Relaxed structures: amorphous As20Se48S32

A learned potential made each cell by melting and quenching, and set its density. DFT then relaxed only the atoms.

A cell of the glass (As16S26Se39), relaxed in r2SCAN-D3:
81
Lattice="13.4098 0 0 0 13.4098 0 0 0 13.4098" pbc="T T T"
As 5.588 13.186 0.367
Se 5.997 5.082 0.457
S 11.963 8.669 0.801
S 5.965 8.826 0.753
S 7.741 0.141 0.907
As 8.34 11.345 0.887
Se 9.921 3.077 1.143
As 1.285 0.324 1.241
S 8.798 6.53 1.336
As 11.429 12.814 1.301
As 3.879 4.393 1.414
As 0.73 6.05 1.4
Se 3.044 6.647 1.587
S 0.169 8.196 1.974
Se 6.537 10.429 2.186
Se 0.02 11.883 2.185
Se 4.716 1.004 2.283
As 7.365 5.14 2.426
S 10.425 6.43 2.531
Se 11.288 4.034 2.717
Se 9.959 11.449 2.654
Se 2.949 13.024 2.833
S 12.554 1.91 3.609
Se 4.541 3.797 3.669
Se 6.419 6.95 3.759
S 0.936 2.78 3.92
Se 2.711 9.586 4.312
Se 0.736 4.871 4.569
S 7.166 12.287 4.799
Se 9.439 1.831 4.978
As 4.834 5.742 5.074
Se 11.916 9.425 5.129
Se 4.903 9.62 5.09
Se 7.253 1.104 5.25
Se 11.234 6.927 5.346
S 8.302 9.167 5.39
As 5.085 11.983 5.659
As 1.481 8.198 5.899
S 6.313 4.508 6.307
Se 3.664 1.143 6.426
As 9.798 10.438 6.456
S 13.291 9.635 6.81
Se 0.611 5.002 6.947
Se 10.467 2.255 7.047
As 8.399 7.506 6.985
S 12.505 1.205 7.129
Se 11.952 6.175 7.367
Se 3.149 3.163 7.535
Se 3.1 8.169 7.645
S 5.564 11.857 7.836
S 6.513 8.011 8.14
Se 5.2 4.109 8.169
Se 9.868 8.984 8.298
As 4.479 0.307 8.57
Se 13.123 2.239 8.937
S 8.969 0.069 9.326
As 1.553 7.37 9.326
S 7.534 1.54 9.385
Se 2.552 12.559 9.442
Se 6.898 6.427 9.637
S 1.064 9.522 9.819
Se 12.431 9.423 10.645
Se 12.898 0.688 10.727
Se 5.527 9.835 10.884
Se 10.422 6.318 10.976
S 6.289 11.942 10.99
Se 8.49 12.053 10.991
As 1.884 0.785 11.052
S 10.158 4.078 11.118
Se 3.189 6.983 11.085
Se 3.119 4.708 11.151
Se 7.278 2.474 11.397
Se 8.287 7.157 11.407
S 0.921 4.333 12.021
Se 5.238 1.635 12.193
S 0.23 6.131 12.536
S 11.147 3.214 12.638
S 11.415 11.715 12.704
S 2.163 12.726 12.799
S 4.604 9.64 12.865
As 13.063 10.169 12.875

A cell of the glass (As16S25Se38), relaxed in r2SCAN-D3:
79
Lattice="13.2967 0 0 0 13.2967 0 0 0 13.2967" pbc="T T T"
Se 11.285 3.709 0.006
Se 3.388 5.278 0.438
As 5.845 12.112 0.478
S 11.686 12.597 0.521
S 1.586 10.246 0.716
As 5.639 2.511 0.773
As 9.115 10.568 0.834
Se 7.691 8.591 0.923
Se 1.883 1.049 0.992
Se 1.509 7.034 1.012
S 0.066 9.043 1.323
Se 12.875 0.954 1.42
Se 7.883 2.446 1.622
S 7.8 12.171 1.71
As 12.178 4.229 2.184
S 11.144 6.231 2.477
S 10.196 10.021 2.786
Se 5.011 7.528 2.958
Se 5.295 9.829 3.238
Se 10.679 2.669 3.365
S 4.02 1.244 3.7
Se 8.023 6.192 3.793
S 5.891 0.464 4.05
Se 7.399 2.07 3.96
As 2.671 5.491 4.021
S 12.194 6.984 4.048
As 13.105 11.173 4.197
Se 4.877 4.546 4.266
S 1.228 12.884 4.265
As 9.246 11.336 4.358
As 2.196 8.675 4.542
Se 1.473 3.45 4.589
As 5.979 6.592 4.96
Se 3.994 10.166 5.189
Se 11.953 2.026 5.281
Se 9.274 5.224 5.541
Se 11.279 11.872 5.617
As 3.205 2.108 5.693
S 8.48 9.618 5.661
S 2.551 6.872 5.88
As 10.802 6.998 5.995
Se 0.548 9.691 5.951
Se 1.711 0.283 6.356
As 6.985 10.793 6.852
S 10.906 2.665 6.974
Se 9.061 0.049 7.175
Se 7.52 1.921 7.329
Se 12.035 5.628 7.53
Se 5.48 0.832 7.605
S 6.185 9.047 8.082
Se 2.057 4.47 8.232
S 5.37 4.186 8.522
S 8.297 11.781 8.469
Se 13.081 7.46 8.646
Se 2.855 10.634 8.817
Se 2.354 2.229 8.929
Se 7.711 7.679 8.884
As 4.777 2.233 9.485
Se 3.796 5.348 9.529
Se 12.968 0.379 9.757
S 3.593 8.872 9.919
S 11.797 7.931 10.335
Se 11.089 12.441 10.303
Se 3.001 12.418 10.381
Se 9.327 4.545 10.496
S 8.475 8.609 10.732
S 2.113 8.105 11.102
S 1.007 12.544 11.201
Se 7.995 2.91 11.437
S 12.182 6.359 11.642
Se 6.6 11.103 11.729
As 6.63 8.699 12.084
Se 10.344 0.153 12.279
Se 6.01 4.075 12.284
S 2.236 2.247 12.427
As 10.186 5.698 12.483
S 5.842 0.75 12.583
S 1.75 4.176 12.652
As 2.943 8.577 13.221

A cell of the glass (As16S26Se38), relaxed in r2SCAN-D3:
80
Lattice="13.3497 0 0 0 13.3497 0 0 0 13.3497" pbc="T T T"
As 3.112 4.936 0.142
Se 4.471 12.171 0.098
S 1.369 3.511 0.203
Se 0.669 0.08 0.385
As 13.009 4.927 0.604
Se 10.154 8.033 0.609
S 7.952 2.354 0.948
S 7.332 0.416 1
As 7.813 7.721 1.121
Se 0.991 8.761 1.091
Se 10.43 12.458 1.086
Se 7.047 10.054 1.274
Se 11.509 3.213 1.435
S 12.673 10.109 1.507
S 7.029 3.498 2.397
S 0.414 0.335 2.545
Se 3.819 1.551 2.455
Se 3.634 5.411 2.459
Se 2.564 9.417 2.718
Se 10.414 11.331 3.239
Se 2.382 0.014 3.486
Se 12.39 2.89 3.545
As 2.875 3.452 3.621
As 9.741 5.174 3.623
Se 5.6 8.687 3.955
Se 8.307 3.283 4.204
S 13.028 7.805 4.451
As 0.823 9.766 4.456
Se 6.878 11.763 4.497
Se 9.071 12.629 4.583
S 11.653 4.682 4.709
S 7.457 9.607 4.777
S 9.2 6.68 5.242
Se 4.502 3.714 5.447
Se 5.115 7.016 5.511
As 1.285 6.942 5.831
Se 4.438 1.506 6.162
Se 12.707 0.681 6.297
S 1.962 9.079 6.301
As 1.054 2.384 6.486
As 8.051 5.405 6.707
Se 11.75 11.066 6.684
As 0.564 12.155 7.215
Se 9.744 3.739 7.309
S 2.759 1.415 7.628
Se 4.605 8.07 7.579
S 11.572 9.173 7.73
S 0.161 6.532 7.79
S 5.117 11.994 7.826
Se 6.894 10.745 8.331
S 0.113 3.262 8.355
Se 8.217 7.136 8.419
S 1.24 4.961 8.565
Se 3.524 10.944 8.923
Se 5.987 6.766 8.973
Se 8.715 12.015 9
S 6.983 1.613 9.123
Se 5.368 3.098 9.424
As 8.659 3.14 9.397
S 0.263 12.496 9.428
Se 10.505 1.631 9.83
Se 10.946 9.853 9.801
As 1.008 9.317 10.245
As 2.351 12.462 10.41
S 12.355 8.696 11.055
S 1.789 7.379 11.189
S 3.785 7.658 11.202
Se 9.003 11.885 11.349
Se 5.826 4.102 11.502
Se 12.098 4.648 11.713
Se 9.662 0.812 11.832
As 9.743 7.061 11.778
S 1.828 10.755 11.814
S 9.944 4.817 12.136
Se 7.353 7.203 12.161
As 5.744 10.218 12.626
S 5.964 0.242 12.745
S 4.541 3.216 13.079
As 12.408 11.691 13.249
Se 4.374 8.338 13.268

A cell of the glass (As16S25Se38), relaxed in r2SCAN-D3:
79
Lattice="13.2967 0 0 0 13.2967 0 0 0 13.2967" pbc="T T T"
S 6.032 0.716 0.217
S 1.31 9.479 0.543
As 9.342 12.097 0.451
Se 11.317 10.69 0.612
S 3.426 9.701 0.694
Se 11.366 4.756 0.99
Se 9.518 8.016 1.185
S 0.395 1.709 1.267
As 5.418 2.547 1.494
Se 7.422 3.829 1.607
S 12.617 12.055 1.619
Se 1.289 5.907 1.968
Se 2.395 1.719 2.102
S 8.165 11.421 2.288
As 12.998 4.24 2.673
Se 9.872 1.202 2.917
Se 3.669 9.886 2.857
S 8.941 7.003 3.055
Se 12.645 8.761 3.191
Se 4.326 12.109 3.264
Se 5.423 6.505 3.456
As 7.076 8.263 3.54
As 7.024 4.744 3.827
Se 2.535 0.166 3.901
Se 2.008 6.441 4.12
As 9.005 12.533 4.064
Se 10.697 9.464 4.303
Se 11.85 5.38 4.496
S 11.065 11.637 4.576
S 10.559 2.259 4.672
Se 5.5 3.239 4.945
Se 12.745 1.476 4.994
As 13.204 7.259 5.009
Se 7.146 7.963 5.942
S 1.848 9.558 5.931
S 7.199 2.413 6.083
Se 0.125 2.737 6.714
Se 8.698 9.565 6.737
Se 5.864 11.817 6.753
Se 0.293 10.81 6.873
S 3.245 8.851 7.24
As 7.618 4.27 7.364
Se 9.457 0.411 7.508
Se 3.026 6.651 7.531
Se 9.976 3.932 7.596
Se 10.566 6.211 7.691
S 12.127 9.43 7.846
S 11.676 13.236 7.751
As 3.956 12.186 8.207
As 7.236 10.676 8.307
S 12.672 1.407 8.593
S 4.261 1.09 8.659
Se 8.647 12.399 9.274
S 7.188 3.431 9.404
Se 9.447 7.067 9.565
Se 0.169 5.246 9.71
Se 2.346 6.293 9.743
Se 5.165 4.318 9.786
Se 12.134 10.211 9.924
As 5.028 11.484 10.371
S 4.211 9.39 10.466
Se 1.038 9.809 10.549
As 3.899 1.337 10.892
S 10.471 4.107 11.083
As 6.071 8.39 11.353
Se 0.801 3.821 11.505
As 10.712 6.334 11.504
S 3.352 12.536 11.477
S 6.162 1.304 11.582
S 12.315 13.139 11.59
As 5.875 4.748 12.09
S 1.009 8.321 12.234
S 8.464 10.624 12.24
As 11.942 3.202 12.506
Se 4.769 6.838 12.635
Se 8.633 6.754 12.71
Se 6.507 9.99 13.129
Se 0.446 13.061 13.069
S 4.232 3.718 13.271

A cell of the glass (As16S26Se39), relaxed in r2SCAN-D3:
81
Lattice="13.4098 0 0 0 13.4098 0 0 0 13.4098" pbc="T T T"
Se 7.176 5.114 0.127
Se 2.56 8.843 0.127
S 3.605 3.619 0.171
Se 3.986 0.351 0.257
Se 8.709 1.004 0.34
Se 13.371 2.283 0.399
Se 10.396 5.451 0.431
S 2.161 10.982 0.365
Se 12.661 5.871 0.605
Se 5.428 6.238 1.234
S 6.068 8.348 1.342
As 5.287 12.091 1.467
S 11.579 12.112 1.528
As 6.87 1.88 1.63
Se 11.62 2.285 1.953
Se 2.429 3.793 2.156
As 7.998 8.182 2.513
Se 8.347 10.576 2.547
Se 12.773 10.554 2.522
S 6.424 0.029 2.894
As 12.212 0.249 3.071
S 8.238 2.896 3.124
Se 2.677 6.929 3.485
S 11.426 9.046 3.463
Se 3.697 2.565 3.585
S 2.424 0.626 3.838
Se 1.837 9.002 4.244
Se 10.454 0.269 4.706
Se 7.282 8.322 4.838
Se 9.841 6.126 4.893
As 8.494 10.437 4.925
Se 4.589 11.299 4.922
As 6.86 2.882 4.953
Se 6.22 5.221 5.094
S 11.382 4.605 5.218
S 10.708 9.789 5.218
S 2.807 5.804 5.382
Se 1.23 4.282 5.578
Se 3.242 13.154 5.623
S 3.329 9.667 5.7
As 12.159 12.773 6.195
S 8.458 3.221 6.526
As 8.113 5.476 6.542
As 12.893 5.656 6.545
Se 13.141 1.411 7.114
S 0.155 9.682 7.322
S 4.589 2.463 7.683
S 6.008 9.524 7.651
S 10.928 12.793 8.097
Se 6.378 1.271 8.159
Se 10.273 7.814 8.214
As 7.112 11.473 8.218
Se 1.323 8.149 8.301
As 11.459 9.933 8.306
S 11.296 1.459 8.386
Se 12.257 4.367 8.523
As 5.126 4.429 8.704
S 3.042 5.272 8.951
S 6.206 8.159 9.11
Se 5.393 12.807 9.279
Se 2.874 9.704 9.454
Se 8.222 10.572 10.132
Se 8.923 5.29 10.304
Se 13.325 5.357 10.345
As 1.934 4.04 10.511
S 11.863 9.655 10.466
Se 10.577 7.739 10.592
Se 4.46 8.607 10.617
S 1.891 12.959 10.722
S 5.694 3.662 10.773
Se 9.061 12.616 10.885
As 6.66 5.642 11.256
Se 13.25 12.751 11.481
Se 12.514 1.545 11.72
Se 9.9 4.009 12.02
S 0.933 8.211 12.144
As 3.401 11.977 12.141
As 7.15 0.042 12.157
Se 2.718 5.287 12.48
S 6.704 11.479 13.195
S 12.684 8.005 13.291
